Relaxed structures from a DFT study of the aqueous cleavage of the Al-O bond of AlF2(H2O)-OAl(OH)2(H2O) (a cluster model of Al2O3) by HF2⁻; 3 further explicit waters

They can include metastable forms and fragments. Learned potentials proposed many of the starting structures.

The reactants' complex (2 Al, 4 F, 13 H and 8 O atoms, charge -1, singlet), relaxed in B3LYP-D4 in a continuum of water:
27
pbc="F F F"
O 3.312 -0.388 1.255
Al 2.066 0.115 0.142
O 1.955 -1.076 -1.156
O 2.149 1.798 -0.376
O 0.415 0.059 0.876
Al -1.013 1.197 0.938
O -0.426 2.123 -0.629
F -0.89 2.604 1.908
F -2.502 0.793 0.15
F -0.939 0.931 -2.799
F -0.592 -2.049 1.881
O -2.022 -1.956 -0.348
O -0.339 -1.311 -2.247
O -1.604 0.144 2.513
H 3.588 0.237 1.939
H 2.736 -1.322 -1.671
H 2.818 2.073 -1.017
H -2.554 0.159 2.708
H -0.667 1.673 -1.506
H 0.576 2.194 -0.641
H -0.623 -0.292 -2.517
H -1.498 -2.097 0.484
H -2.425 -1.075 -0.216
H 0.602 -1.256 -1.835
H -0.972 -1.608 -1.51
H 0.178 -0.84 1.266
H -1.329 -0.828 2.41

The products' complex (2 Al, 4 F, 13 H and 8 O atoms, charge -1, singlet), relaxed in B3LYP-D4 in a continuum of water:
27
pbc="F F F"
O 0.841 2.312 1.843
Al -0.526 1.315 1.377
O -0.686 1.505 -0.459
O -1.995 1.866 2.135
O -0.207 -0.38 1.676
Al 0.053 -1.793 -1.808
O -1.262 -2.991 -0.905
F 0.278 -3.088 -2.927
F 1.027 -1.77 -0.365
F -1.271 -0.642 -1.829
F 1.128 -0.688 -2.706
O 1.492 1.786 -1.777
O -2.335 -1.925 1.251
O 3.072 1.689 0.453
H 0.719 3.27 1.879
H -1.057 0.723 -0.946
H 3.731 2.391 0.556
H 1.461 0.88 -2.169
H -0.951 -3.888 -0.705
H -1.573 -1.328 1.507
H 0.346 -0.846 1.019
H -2.806 1.364 1.977
H 2.173 1.744 -1.06
H -2.446 -2.539 1.993
H -1.696 -2.642 -0.065
H 2.303 1.959 1.025
H 0.185 1.715 -0.97

An intermediate (2 Al, 4 F, 13 H and 8 O atoms, charge -1, singlet), relaxed in B3LYP-D4 in a continuum of water:
27
pbc="F F F"
O 2.062 1.286 -1.397
Al 0.336 1.031 -1.044
O -0.698 1.611 -2.326
O -0.188 1.714 0.499
O 0.213 -0.714 -0.679
Al -0.806 -1.942 0.444
O 0.697 -1.759 1.746
F 0.035 -3.263 -0.395
F -2.22 -1.903 -0.662
F -1.6 -2.968 1.655
F 3.705 0.861 0.274
O 1.708 0.643 2.189
O -3.139 0.317 -1.886
O -1.579 -0.329 1.358
H 2.32 2.023 -1.97
H -0.423 1.471 -3.242
H -0.51 2.624 0.547
H -2.52 -0.217 1.149
H 1.099 -0.853 1.926
H 0.47 -2.135 2.61
H 3 1.058 -0.482
H 2.508 0.707 1.627
H 1.033 1.168 1.697
H -2.821 -0.5 -1.441
H -2.312 0.811 -2.087
H 0.769 -1.285 -1.231
H -1.14 0.542 1.124

An intermediate (2 Al, 4 F, 13 H and 8 O atoms, charge -1, singlet), relaxed in B3LYP-D4 in a continuum of water:
27
pbc="F F F"
O 1.187 -1.587 -1.188
Al 0.924 0.135 -1.319
O 1.28 0.903 -2.839
O 2.085 0.964 -0.167
O -0.724 0.48 -0.758
Al -1.729 0.407 0.95
O -2.569 -1.319 0.279
F -0.402 -0.644 1.575
F -2.695 0.256 2.443
F -3.028 1.251 0.047
F -0.929 1.94 1.507
O 2.116 -0.296 2.099
O 1.124 3.232 0.611
O -0.94 -3.131 -0.783
H 1.982 -1.977 -1.575
H 0.758 0.66 -3.615
H 2.224 0.471 0.71
H 1.149 -0.499 1.99
H -3.26 -1.15 -0.379
H -1.961 -2.008 -0.122
H -1.286 0.958 -1.386
H 1.799 1.908 0.092
H 0.858 3.803 -0.126
H 0.283 2.811 0.942
H 2.567 -1.154 2.077
H -0.101 -2.613 -0.936
H -0.711 -3.804 -0.124

An intermediate (2 Al, 4 F, 13 H and 8 O atoms, charge -1, singlet), relaxed in B3LYP-D4 in a continuum of water:
27
pbc="F F F"
O -1.865 -1.892 1.086
Al -0.657 -1.351 -0.114
O -1.334 0.31 -0.508
O -0.688 -2.279 -1.604
O 0.933 -1.247 0.502
Al 2.446 -0.499 0.278
O -0.081 1.429 -2.503
F 3.081 -0.71 -1.312
F 3.638 -1.086 1.353
F 2.375 1.21 0.511
F -2.64 -0.465 2.825
O -1.774 1.807 1.546
O 0.762 2.538 2.246
O 1.081 -0.921 -3.21
H -1.806 -2.804 1.408
H -1.506 0.95 0.269
H -2.298 -1.114 2.064
H -1.542 -2.443 -2.027
H 0.617 2.027 -2.193
H -0.871 0.813 -1.255
H 0.435 -1.481 -2.709
H -2.088 1.104 2.153
H -0.873 2.064 1.869
H 1.021 2.269 3.14
H 1.368 2.048 1.647
H 0.397 0.619 -2.833
H 1.868 -0.898 -2.629
